Relaxed surfaces of Ti5S2 (C2/c)

Miller indices refer to the conventional cell with roughly a = 12.8 Å, b = 5.6 Å, c = 6.1 Å, beta = 96.7°. A slab's termination, or an adsorbate's site, needn't be the most stable one. Unless it was free, the lattice is the bulk crystal's, which may come from another functional.

A (510) slab (20 S and 50 Ti atoms), relaxed in r2SCAN:
70
Lattice="6.0132 0 0 -0.751 15.4191 0 0 0 25.4035" pbc="T T F"
S 4.169 3.395 7.442
S 1.843 9.669 7.472
Ti 2.569 14.497 7.733
Ti 3.003 5.476 7.878
S 1.196 0.183 8.008
Ti 3.861 8.489 8.026
Ti 3.019 11.719 8.167
Ti 5.324 13.296 8.158
Ti 2.105 2.496 8.281
Ti 0.091 4.48 8.287
Ti 1.143 7.561 8.449
Ti 5.258 1.542 8.553
Ti -0.103 10.564 8.595
S 4.966 6.544 8.899
S 3.39 13.663 9.731
S 1.89 4.624 9.808
Ti 2.999 0.466 9.914
Ti 2.402 9.62 9.992
Ti 1.277 12.678 10.147
Ti 3.988 3.472 10.156
Ti -0.691 14.89 10.294
Ti 2.997 6.758 10.426
Ti 5.372 8.42 10.53
Ti 4.411 11.839 10.718
Ti 0.97 2.62 10.76
Ti -0.062 5.584 10.981
S 0.418 10.609 11
S 4.902 1.475 11.105
S 1.082 15.14 11.911
S 3.373 8.649 12.075
Ti 2.357 4.641 12.251
Ti 3.135 13.903 12.259
Ti 2.286 10.808 12.479
Ti 2.999 1.796 12.643
Ti 1.296 7.593 12.592
Ti 5.273 3.44 12.76
Ti 0.211 13.062 12.812
Ti 5.235 9.847 12.924
Ti 4.386 6.752 13.144
Ti 5.914 0.594 13.152
S 4.148 12.005 13.329
S 0.425 5.515 13.492
S 3.369 3.761 14.298
S 1.089 10.046 14.403
Ti 1.57 15.071 14.422
Ti 1.288 2.616 14.644
Ti 3.11 8.815 14.685
Ti 2.149 12.235 14.874
Ti 4.523 13.897 14.978
Ti 2.198 5.765 15.11
Ti 4.284 1.764 15.247
Ti 0.23 7.977 15.257
Ti 5.118 11.035 15.412
Ti 5.273 4.77 15.49
S 0.368 0.611 15.595
S 4.131 6.992 15.672
S 2.554 14.111 16.505
Ti 1.611 10.091 16.809
Ti 3.013 3.694 16.85
Ti 0.365 13.094 16.955
Ti 2.167 0.756 17.116
Ti 0.153 2.739 17.122
Ti 2.197 7.359 17.246
Ti 4.502 8.936 17.237
S 1.063 5.053 17.396
Ti 3.66 12.166 17.377
Ti 4.517 15.179 17.525
Ti 4.952 6.158 17.671
S -0.335 10.986 17.932
S 4.103 1.841 17.962

A (021) slab (20 S and 50 Ti atoms), relaxed in r2SCAN with the first 24 atoms held:
70
Lattice="8.6888 0 0 -0.4167 9.6636 0 0 0 26.797" pbc="T T F"
Ti 6.651 3.379 11.152
S 0.819 0.507 11.78
S 2.404 4.171 11.812
Ti 5.261 1.299 12.44
S -0.155 6.83 12.604
Ti 7.002 8.649 12.773
Ti 0.166 4.392 12.936
Ti 2.14 6.307 12.919
Ti 2.416 1.999 13.011
Ti 4.033 8.291 13.126
Ti 4.309 3.983 13.218
Ti 6.283 5.897 13.2
Ti 8.136 1.641 13.364
S 6.604 3.46 13.533
Ti 1.188 8.991 13.697
S 4.044 6.119 14.325
S 6.046 0.119 14.357
Ti -0.203 6.91 14.985
S 3.487 2.778 15.149
Ti 1.955 4.597 15.318
Ti 3.808 0.34 15.481
Ti 5.781 2.255 15.464
Ti 5.641 7.611 15.555
Ti 7.675 4.239 15.671
S 1.344 4.667 7.258
S 8.117 1.655 7.59
Ti 5.999 9.5 7.884
Ti 3.829 0.524 8
Ti 5.788 2.45 8.016
Ti 3.684 4.802 7.957
Ti 0.313 6.721 8.003
Ti 5.86 6.67 8.205
Ti 1.852 2.503 8.294
Ti 0.69 9.533 8.292
Ti 8.077 3.963 8.588
Ti 3.154 7.549 8.653
S 5.754 4.502 9.216
S 7.448 8.144 9.258
Ti 1.689 5.237 9.775
S 5.323 1.129 9.955
Ti 7.782 0.847 10.069
Ti 3.825 3.032 10.219
Ti 5.195 8.432 10.425
Ti 7.444 5.964 10.502
Ti 3.014 0.326 10.664
Ti 0.669 8.006 10.676
Ti 0.799 2.734 10.752
Ti 4.492 5.7 10.812
S 2.97 7.537 11.02
Ti 1.239 1.861 15.704
Ti 7.52 9.524 15.79
Ti 2.62 7.265 15.88
S 1.175 9.167 16.234
Ti 4.73 4.987 16.351
S 7.676 2.066 16.855
S 0.636 5.759 16.912
Ti 3.283 2.831 17.567
Ti 6.982 6.084 17.612
Ti 5.725 0.59 17.659
Ti 0.546 3.58 17.936
Ti 4.42 7.594 18.061
Ti 0.583 7.807 18.109
S 6.869 8.472 18.128
Ti 0.379 0.721 18.213
Ti 6.203 3.349 18.242
Ti 3.023 0.129 18.278
Ti 2.62 5.605 18.251
S 4.997 5.334 18.822
S 4.579 1.781 19.347
S 2.462 7.702 19.606

A (20-1) slab (12 S and 30 Ti atoms), relaxed in r2SCAN:
42
Lattice="5.6265 0 0 2.8132 8.2208 0 0 0 27.4335" pbc="T T F"
S 6.676 5.068 7.262
Ti 6.105 2.756 7.921
Ti 4.869 6.472 7.871
S 0.999 0.401 8.118
Ti 3.349 1.342 8.129
Ti 3.068 4.17 8.079
Ti 7.68 6.931 8.472
S 4.555 3.123 9.646
Ti 6.28 4.852 9.793
Ti 5.153 0.884 10.191
Ti 5.121 7.746 10.162
Ti 2.351 2.559 10.341
Ti 3.514 5.22 10.667
S 7.273 6.933 10.873
S 1.151 1.263 11.932
Ti 4.952 2.987 12.091
Ti 6.131 5.718 12.548
Ti 3.329 0.552 12.596
Ti 3.368 7.261 12.553
Ti 2.131 3.297 13.046
S 3.93 5.027 13.146
S 7.322 7.566 14.288
Ti 0.682 1.074 14.388
Ti 5.111 3.819 14.837
Ti 2.259 5.331 14.88
Ti 5.122 6.874 14.886
Ti 3.488 1.385 15.343
S 1.663 3.109 15.502
S 3.98 5.659 16.561
Ti 7.739 7.372 16.767
Ti 6.089 1.813 17.092
Ti 3.287 3.487 17.243
Ti 6.132 4.846 17.271
Ti 4.973 7.74 17.64
S 3.885 1.249 17.788
Ti 3.573 5.661 18.961
Ti 5.09 3.03 19.304
S 1.815 3.971 19.315
Ti 5.372 0.201 19.354
Ti 2.335 1.616 19.512
Ti 6.384 6.12 19.563
S 4.577 7.524 20.171

A (11-2) slab (16 S and 40 Ti atoms), relaxed in r2SCAN:
56
Lattice="6.9547 0 0 -1.7534 11.6506 0 0 0 24.5552" pbc="T T F"
S 1.596 6.135 7.208
Ti 4.265 5.935 7.489
S -0.326 10.648 7.698
Ti 0.196 8.07 7.885
Ti 4.59 9.253 8.2
Ti 2.536 1.326 8.331
Ti 4.889 3.298 8.255
S 0.375 2.812 8.461
Ti 2.356 4.261 8.539
Ti 1.982 10.205 8.72
Ti 6.571 0.584 8.836
Ti -0.137 5.339 8.932
Ti 2.558 7.309 9.136
S 5.253 7.266 9.214
S 3.937 10.485 10.133
S 3.525 3.082 10.205
Ti -0.274 10.471 10.185
Ti 4.395 5.363 10.436
Ti 4.145 0.722 10.518
Ti 1.481 1.844 10.619
Ti 5.973 3.013 10.827
Ti 0.215 7.644 10.841
Ti 1.698 5.031 11.244
Ti 4.628 8.528 11.237
S 2.577 7.236 11.541
Ti 2.208 9.713 11.78
S 2.366 0.031 12.041
Ti 6.584 0.017 11.962
S 0.887 3.178 12.515
Ti 3.624 3.192 12.593
Ti -0.708 5.146 12.775
S -1.077 7.624 13.015
Ti 3.827 6.332 13.318
Ti -0.198 9.829 13.311
Ti 4.235 0.197 13.728
Ti 1.285 7.216 13.714
Ti 1.772 1.365 13.936
Ti 6.063 2.488 14.037
Ti 4.059 9.497 14.119
S 6.683 0.128 14.35
Ti 1.774 4.389 14.37
S 4.517 4.375 14.422
S 3.202 7.594 15.341
Ti -1.059 7.551 15.42
Ti 1.637 9.521 15.624
Ti 3.637 2.625 15.719
Ti -0.483 4.654 15.835
Ti -0.856 10.599 16.016
S 2.878 0.397 16.094
Ti 0.718 1.883 16.224
Ti 3.566 11.562 16.3
Ti 3.864 5.607 16.355
Ti 1.304 6.79 16.67
S 1.826 4.212 16.857
Ti 4.19 8.925 17.066
S -0.096 8.725 17.347

A (021) slab (28 S and 70 Ti atoms), relaxed in r2SCAN:
98
Lattice="8.6888 0 0 -0.4167 9.6636 0 0 0 32.4821" pbc="T T F"
S 7.056 8.174 7.19
S 5.022 0.851 8.024
S 2.678 7.314 8.224
Ti 7.402 0.582 8.545
Ti 0.952 5.443 8.518
Ti 7.029 6.116 8.548
Ti 0.355 8.077 8.578
Ti 3.732 2.725 8.689
Ti 0.771 2.617 8.845
Ti 5.123 8.189 8.833
Ti 4.281 5.51 8.975
Ti 6.702 3.423 9.196
Ti 2.655 9.606 9.276
S 0.717 0.426 9.849
S 2.324 4.14 9.987
Ti 5.335 1.247 10.484
S -0.164 6.725 10.474
Ti 2.3 6.519 10.682
Ti 7.053 8.619 10.915
Ti 0.069 4.385 10.987
Ti 2.333 1.935 11.162
Ti 4.295 3.952 11.325
Ti 6.197 5.93 11.261
Ti 8.104 1.622 11.436
Ti 4.076 8.356 11.407
S 6.577 3.456 11.594
Ti 1.197 8.978 11.776
S 3.978 6.1 12.407
S 6.085 0.141 12.489
Ti -0.16 6.829 12.912
S 3.473 2.755 13.239
Ti 1.974 4.617 13.291
Ti 3.824 0.337 13.628
Ti 5.776 2.27 13.558
Ti 7.673 4.24 13.721
Ti 5.676 7.573 13.667
Ti 1.252 1.838 13.869
Ti 7.563 9.577 13.871
Ti 2.669 7.247 14.015
S 1.163 9.072 14.178
Ti 4.8 4.932 14.329
S 7.697 2.07 14.939
S 0.61 5.739 14.916
Ti 3.438 2.855 15.617
S 6.719 8.385 15.785
Ti 5.6 0.542 15.971
Ti 0.587 3.574 16.146
Ti 7.041 5.946 16.089
Ti 0.331 7.852 16.09
Ti 2.635 0.171 16.336
Ti 2.475 5.557 16.392
Ti 4.453 7.462 16.393
Ti 6.311 3.203 16.511
S 4.775 5.024 16.697
Ti 8.473 0.891 16.865
S 4.214 1.675 17.543
S 2.195 7.669 17.566
Ti 6.694 8.477 18.153
S 1.643 4.337 18.304
Ti 0.136 6.161 18.467
Ti 1.97 1.907 18.613
Ti 3.931 3.832 18.611
Ti 5.818 5.836 18.815
Ti 3.821 9.168 18.761
Ti 6.135 1.475 18.924
Ti 8.087 3.409 18.854
S 8.438 0.99 19.243
Ti 0.831 8.791 19.191
Ti 2.965 6.58 19.57
S 5.826 3.604 19.993
S 7.516 7.308 20.075
Ti 1.608 4.431 20.706
S 5.334 0.289 20.888
Ti 3.806 2.123 21.046
Ti 7.418 5.052 21.075
Ti 5.297 7.479 21.221
Ti 7.199 9.456 21.157
Ti 0.889 1.81 21.32
Ti 2.736 9.023 21.495
Ti 4.441 4.789 21.567
Ti 0.506 6.889 21.8
Ti 6.576 2.498 21.998
S 2.97 6.683 22.008
S 0.481 9.268 22.496
S 2.505 3.32 22.633
Ti 0.15 3.803 23.206
Ti 5.209 0.322 23.286
Ti 7.213 7.899 23.507
Ti 2.451 1.129 23.637
Ti 6.371 5.22 23.649
Ti 8.179 1.02 23.793
Ti 4.509 3.163 23.938
Ti 2.45 5.332 23.904
Ti 4.465 7.293 23.934
Ti 1.853 7.966 23.964
S 0.128 6.095 24.258
S 6.889 2.894 24.458
S 4.438 5.235 25.292

A (311) slab (16 S and 40 Ti atoms), relaxed in r2SCAN:
56
Lattice="8.2351 0 0 -3.0171 9.19 0 0 0 25.6722" pbc="T T F"
S -1.253 7.781 7.418
Ti 0.885 0.801 7.614
S 2.617 7.415 7.694
Ti 1.909 4.996 8.147
Ti 4.896 6.857 8.173
Ti 0.732 8.875 8.272
Ti -0.452 3.391 8.454
S 4.908 1.677 8.896
Ti 5.026 4.108 9.02
Ti -0.554 6.027 8.99
Ti 6.697 0.029 9.106
Ti 2.559 2.341 9.272
S 0.309 1.575 9.796
Ti -1.561 8.519 9.89
Ti 1.903 6.977 10.121
S 3.066 4.769 10.227
S 6.754 4.478 10.609
Ti 6.42 2.101 10.931
Ti 0.875 3.99 10.908
Ti 5.016 6.223 10.854
Ti 4.085 0.443 10.973
Ti 1.223 1.246 11.939
Ti 3.807 3.221 11.905
Ti -0.366 6.33 11.944
Ti 3.788 8.58 11.983
S -2.152 8.047 12.228
S 1.595 7.832 12.516
Ti 2.679 5.63 12.615
Ti 6.38 4.033 13.057
S 7.464 1.831 13.156
S 2.976 1.616 13.444
Ti 5.271 1.083 13.689
Ti 1.19 3.333 13.728
Ti -0.399 8.418 13.733
Ti 5.252 6.442 13.767
Ti 7.991 0.031 14.699
Ti 2.638 7.562 14.741
Ti 4.043 3.44 14.818
Ti -0.052 5.673 14.764
S 2.304 5.185 15.063
S 5.992 4.894 15.445
Ti 7.156 2.686 15.551
Ti 2.384 1.144 15.782
S 0.515 8.088 15.877
Ti -1.736 7.322 16.4
Ti 5.379 0.444 16.566
Ti 1.377 3.636 16.683
Ti 4.033 5.555 16.652
S 4.15 7.986 16.777
Ti 1.275 6.272 17.218
Ti 0.091 0.788 17.401
Ti 4.162 2.806 17.499
Ti -1.085 4.667 17.525
S 6.442 2.248 17.979
Ti -0.061 8.862 18.058
S 2.077 1.882 18.255

A (11-1) slab (12 S and 30 Ti atoms), relaxed in r2SCAN:
42
Lattice="6.9547 0 0 2.9253 7.698 0 0 0 26.1155" pbc="T T F"
S 6.256 1.371 7.824
Ti 7.187 3.531 7.767
Ti 5.572 6.14 8.037
Ti 1.993 1.156 8.089
S 7.916 5.718 8.161
Ti 3.031 6.901 8.541
Ti 4.775 3.09 8.994
Ti 4.58 0.161 9.314
Ti 2.221 4.085 9.628
S 4.218 5.36 9.846
Ti 7.2 1.876 10.045
S 2.979 1.875 10.163
Ti 6.642 4.884 10.299
Ti 5.09 7.394 10.768
Ti 9.348 6.796 11.344
Ti 4.89 1.67 11.804
S 8.513 4.631 11.915
Ti 4.345 4.571 12.057
S 7.277 1.109 12.313
Ti 2.342 2.444 12.443
Ti 6.954 6.342 12.863
Ti 6.829 3.401 13.253
Ti 4.486 7.298 13.673
S 3.58 0.936 13.803
Ti 2.483 5.171 14.059
S 5.27 5.112 14.2
Ti 5.967 0.375 14.312
Ti 4.434 2.947 14.771
Ti 1.738 2.348 15.348
Ti 7.141 4.858 15.816
S 0.924 0.169 15.953
Ti 3.657 0.168 16.071
S 2.61 4.383 16.269
Ti 4.607 5.658 16.488
Ti 6.277 1.884 16.802
Ti 9.007 6.653 17.122
Ti 3.797 2.841 17.574
Ti 1.91 0.889 18.026
S 5.866 4.025 17.954
Ti 8.211 3.603 18.078
S 4.601 0.674 18.291
Ti 6.596 6.212 18.349

A (110) slab (12 S and 30 Ti atoms), relaxed in r2SCAN:
42
Lattice="6.0132 0 0 -0.751 6.914 0 0 0 29.1354" pbc="T T F"
S 4.891 2.162 6.82
Ti 0.26 3.997 7.55
Ti 3.963 6.872 7.665
S 2.497 4.876 7.963
Ti 3.098 2.447 8.45
Ti 0.685 6.593 8.7
Ti 5.735 2.061 9.265
Ti 4.568 4.798 9.505
Ti 1.615 4.294 10.222
Ti 3.831 0.068 10.323
S 1.825 1.573 10.298
Ti 3.717 2.529 11.468
S -0.401 4.022 11.522
Ti 0.136 6.45 11.51
Ti 0.769 2.117 12.44
S 4.9 0.665 12.511
Ti 3.605 5.109 12.505
Ti 2.813 0.321 13.63
S 2.626 3.07 13.563
Ti 0.642 4.565 13.75
Ti 4.711 2.474 14.562
Ti 5.062 6.821 14.573
Ti 3.118 4.73 15.386
Ti 1.698 2.061 15.505
S 1.134 6.225 15.573
S 5.624 1.716 16.624
Ti 0.155 4.186 16.631
Ti 3.742 0.265 16.695
Ti 3.624 2.845 17.626
S 4.161 5.273 17.613
Ti 0.043 6.766 17.668
S 2.686 0.808 18.838
Ti 0.681 2.313 18.813
Ti 2.145 5.002 18.914
Ti 5.206 4.497 19.63
Ti 4.79 0.321 19.87
Ti 3.075 2.703 20.436
Ti 0.663 6.848 20.686
S 1.264 4.42 21.173
Ti -0.202 2.423 21.471
Ti 3.5 5.298 21.586
S 5.634 0.219 22.315

A (312) slab (20 S and 50 Ti atoms), relaxed in r2SCAN:
70
Lattice="9.6726 0 0 -2.1945 10.3376 0 0 0 24.9199" pbc="T T F"
S 7.114 10.099 7.584
S 3.585 6.841 7.698
S 0.228 7.483 7.79
Ti 7.536 7.612 7.837
Ti 7.586 1.376 7.879
Ti 3.354 1.556 8.133
Ti 0.486 2.376 8.157
Ti 1.435 5.325 8.301
Ti 5.087 8.763 8.252
S 5.497 0.38 8.392
Ti 8.285 4.37 8.401
Ti 5.658 5.659 8.61
Ti 2.119 8.63 8.805
Ti -0.509 9.553 9.033
Ti 5.691 2.609 9.594
S 1.725 1.484 9.946
S 8.079 2.447 9.893
Ti 2.914 3.561 9.925
Ti -0.608 6.59 10.001
Ti 3.719 6.684 10.129
Ti 9.158 0.259 10.199
Ti 6.419 7.802 10.388
Ti 4.276 9.851 10.521
Ti 3.948 0.589 10.645
S 4.867 4.624 10.744
S 1.567 5.684 10.667
Ti 0.314 3.6 10.803
Ti 7.308 4.499 11.185
Ti 1.856 8.048 11.562
Ti -0.844 8.885 11.918
S 4.304 7.973 12.044
Ti 7.367 1.755 12.153
S 7.668 6.807 12.185
Ti 2.067 1.75 12.282
Ti 4.772 2.882 12.379
Ti 2.75 4.794 12.54
Ti 5.456 5.926 12.637
S -0.146 0.869 12.735
Ti 0.156 5.921 12.767
S 1.024 10.04 12.876
Ti 6.172 9.129 13.002
Ti 3.472 9.966 13.358
Ti 0.214 3.177 13.735
Ti 7.208 4.076 14.116
S 2.655 3.052 14.176
S 5.955 1.992 14.253
Ti 3.574 7.087 14.275
Ti 1.052 8.163 14.399
Ti -1.091 10.212 14.532
Ti 8.037 7.417 14.721
Ti 3.804 0.992 14.791
Ti 8.131 1.086 14.919
Ti 4.608 4.115 14.995
S -0.557 5.229 15.027
S 5.798 6.192 14.974
Ti 1.831 5.067 15.326
Ti 5.837 8.461 15.887
Ti 3.209 9.383 16.115
Ti 1.864 2.016 16.31
Ti 8.91 3.306 16.519
S 2.026 7.296 16.528
Ti 6.088 2.351 16.619
Ti 0.241 9.25 16.668
Ti 7.036 5.3 16.763
Ti 4.168 6.12 16.787
Ti -0.063 6.3 17.041
Ti -0.013 0.064 17.083
S 7.295 0.193 17.129
S 3.938 0.835 17.222
S 7.886 7.915 17.336

A (31-2) slab (20 S and 50 Ti atoms), relaxed in r2SCAN:
70
Lattice="8.6888 0 0 1.4035 10.4744 0 0 0 27.184" pbc="T T F"
S 1.738 5.978 7.345
Ti 3.96 6.154 8.211
S 4.101 3.742 8.562
Ti 8.375 5.993 8.581
S 6.152 7.016 8.601
Ti 5.684 2.056 8.834
Ti 8.587 2.556 8.946
Ti 1.776 7.761 8.949
Ti 7.753 8.732 9.112
Ti 2.72 1.8 9.164
Ti 4.474 8.823 9.447
S 7.262 0.448 9.513
Ti 2.069 4.676 9.522
Ti 6.138 4.69 9.726
Ti 0.843 0.262 10.271
S 8.424 4.441 10.414
Ti 4.914 0.191 10.789
Ti 3.637 6.502 10.937
Ti 4.243 3.077 11.124
Ti 6.514 7.393 11.091
S 2.39 8.497 11.119
Ti 7.126 2.158 11.227
Ti 9.445 6.582 11.33
S 2.677 1.137 11.473
Ti 1.271 3.05 11.653
Ti 8.861 9.456 11.651
S 5.306 5.145 11.965
Ti 4.324 9.327 12.233
Ti 7.59 5.022 12.632
S 6.625 9.159 12.743
Ti 0.571 0.81 13.191
Ti 3.052 4.915 13.157
S 7.873 2.741 13.426
Ti 2.421 7.811 13.531
Ti 3.438 1.763 13.592
Ti 5.249 6.873 13.592
Ti 6.266 0.825 13.653
S 0.814 5.895 13.758
Ti 5.635 3.721 14.027
Ti 8.116 7.826 13.993
S 3.466 9.952 14.441
Ti 1.097 3.614 14.552
Ti 5.767 9.784 14.951
S 3.382 3.492 15.219
Ti 7.416 5.586 15.531
Ti 9.918 9.654 15.533
S 6.01 7.499 15.711
Ti 7.931 2.054 15.854
Ti 1.561 6.478 15.957
S 6.298 0.139 16.065
Ti 2.173 1.243 16.093
Ti 4.444 5.56 16.06
Ti 5.05 2.135 16.247
Ti 3.773 8.445 16.395
S 8.952 4.195 16.77
Ti 7.844 8.374 16.913
Ti 2.549 3.946 17.458
Ti 6.618 3.961 17.662
S 1.425 8.188 17.671
Ti 5.617 10.287 17.737
Ti 5.967 6.837 18.02
Ti 2.338 10.379 18.072
Ti 6.911 0.875 18.235
Ti 8.789 6.081 18.238
Ti 3.003 6.581 18.35
S 2.535 1.62 18.583
Ti 9.001 2.644 18.603
S 4.586 4.894 18.622
Ti 4.727 2.482 18.973
S 6.949 2.658 19.839

A (421) slab (24 S and 60 Ti atoms), relaxed in r2SCAN:
84
Lattice="9.6726 0 0 -2.8986 11.4196 0 0 0 26.3401" pbc="T T F"
S 8.804 2.205 7.439
Ti 3.195 9.255 7.917
S 0.764 5.665 8.008
Ti 7.46 0.329 8.167
Ti 6.76 3.475 8.247
S -1.456 9.358 8.244
Ti 1.138 3.327 8.257
Ti 3.103 6.089 8.306
S 2.651 1.5 8.389
Ti 0.497 0.364 8.457
Ti 4.768 0.458 8.679
Ti 5.738 9.265 8.718
Ti 5.953 6.082 9.194
Ti 0.484 7.716 9.187
Ti 4.056 3.332 9.334
Ti -1.129 5.18 9.528
S 1.698 9.704 9.657
S 6.206 1.825 9.979
Ti 8.634 2.375 10.004
Ti -0.448 10.807 10.036
Ti 7.549 8.143 10.322
Ti 1.534 5.125 10.417
S 4.024 5.491 10.456
Ti 3.189 7.881 10.505
Ti 3.778 10.797 10.458
Ti 1.754 2.046 10.701
S 5.405 8.973 11.132
Ti 6.533 11.099 11.119
Ti 6.128 3.939 11.15
S 7.318 6.012 11.438
Ti 4.447 1.353 11.582
S -0.888 9.419 11.939
Ti -0.143 7.026 11.95
Ti 5.146 6.82 12.14
Ti 1.523 9.781 12.091
S -0.105 1.767 12.275
Ti -0.946 4.129 12.348
Ti 3.388 4.23 12.343
Ti 7.092 1.469 12.406
S 1.222 5.165 12.888
Ti 1.929 0.127 13.033
Ti 4.261 9.772 13.038
Ti 2.46 7.168 13.307
Ti 6.901 8.942 13.302
S 3.167 2.13 13.452
Ti 6.97 5.826 13.934
Ti 1.001 3.065 13.997
Ti 5.335 3.166 13.992
S 4.494 5.528 14.065
Ti 8.915 0.475 14.2
Ti -0.033 8.934 14.249
Ti 4.532 0.269 14.39
S 2.378 9.295 14.401
Ti -0.058 5.942 14.758
S 6.744 1.283 14.902
Ti 7.933 3.355 15.19
Ti 4.63 7.615 15.221
S 5.758 9.742 15.208
Ti 2.635 5.248 15.639
Ti -1.699 10.833 15.835
S 0.364 1.804 15.884
Ti 2.854 2.17 15.923
Ti 7.385 7.917 15.882
Ti 3.614 10.572 16.018
Ti 5.427 4.92 16.336
Ti 1.938 7.908 16.304
S 7.856 5.47 16.361
S -0.208 9.01 16.683
Ti 5.518 2.115 16.812
Ti 0.333 3.963 17.006
Ti 8.109 1.213 17.146
Ti 1.006 10.999 17.153
Ti 5.425 9.449 17.622
Ti -0.379 6.837 17.661
Ti 3.892 6.931 17.883
Ti 1.286 1.206 18.034
S 1.738 5.795 17.951
Ti 7.301 3.82 18.093
Ti 3.251 3.968 18.083
S 2.946 9.356 18.096
Ti 6.602 6.966 18.173
S 3.625 1.63 18.332
Ti -1.705 9.46 18.424
S 5.257 5.09 18.901

A (111) slab (12 S and 30 Ti atoms), relaxed in r2SCAN with the first 14 atoms held:
42
Lattice="6.9547 0 0 -1.6267 8.0728 0 0 0 25.2504" pbc="T T F"
Ti 4.299 2.642 11.156
Ti 0.329 7.09 11.278
Ti 4.887 5.515 11.489
Ti 2.195 4.874 11.998
Ti -0.202 3.299 12.209
Ti 2.783 7.747 12.331
Ti 0.009 0.178 13.216
S 5.057 1.817 13.25
Ti 2.29 1.929 13.198
S 4.028 6.181 13.61
S 0.777 7.67 13.683
S 1.375 3.961 14.043
Ti 4.142 3.849 14.094
Ti -0.532 5.6 14.077
Ti 4.673 7.507 7.474
Ti 2.524 3.979 7.674
Ti 0.327 1.91 7.802
Ti 4.578 1.548 8.243
Ti 4.955 4.288 8.488
Ti 0.385 7.916 8.467
S -1.269 6.412 9.381
Ti 2.973 6.523 9.35
Ti 0.655 4.789 9.522
S 6.28 2.748 9.8
S 3.041 4.213 9.94
S 3.658 0.506 10.208
Ti 6.435 0.392 10.279
Ti 1.738 2.142 10.273
Ti 2.03 6.112 14.98
Ti -0.286 2.49 15.086
Ti 4.212 1.062 15.405
Ti 1.429 0.193 15.706
Ti 4.481 6.72 16.068
Ti 2.197 3.117 16.2
Ti 4.715 3.855 16.806
Ti 0.043 5.49 16.778
S 2.695 5.413 17.265
Ti 6.124 1.12 17.458
Ti 1.769 7.637 17.5
S 0.062 3.279 17.572
S 3.783 1.876 17.805
S -0.816 7.422 17.917
